Relaxed crystal structures

MoAl2 (P6222), relaxed in r2SCAN:
{"group": "P6_222", "cell": {"a": 4.818, "c": 6.793}, "sites": [["Mo", "3d", 0.5, 0, 0.5], ["Al", "6j", 0.1702, 0.3404, 0.5]]}

TcAl2 (I4/mmm), relaxed in r2SCAN:
{"group": "I4/mmm", "cell": {"a": 3.178, "c": 8.487}, "sites": [["Tc", "2a", 0, 0, 0], ["Al", "4e", 0, 0, 0.3419]]}

NbAl2 (Cmcm), relaxed in r2SCAN:
{"group": "Cmcm", "cell": {"a": 3.887, "b": 13.331, "c": 3.773}, "sites": [["Nb", "4c", 0, 0.0874, 0.25], ["Al", "4c", 0, 0.423, 0.25], ["Al", "4c", 0, 0.7504, 0.25]]}

NbAl2 (I41/amd), relaxed in r2SCAN:
{"group": "I4_1/amd", "origin": 1, "cell": {"a": 3.927, "c": 25.042}, "sites": [["Nb", "8e", 0, 0, 0.0742], ["Al", "8e", 0, 0, 0.2506], ["Al", "8e", 0, 0, 0.4113]]}
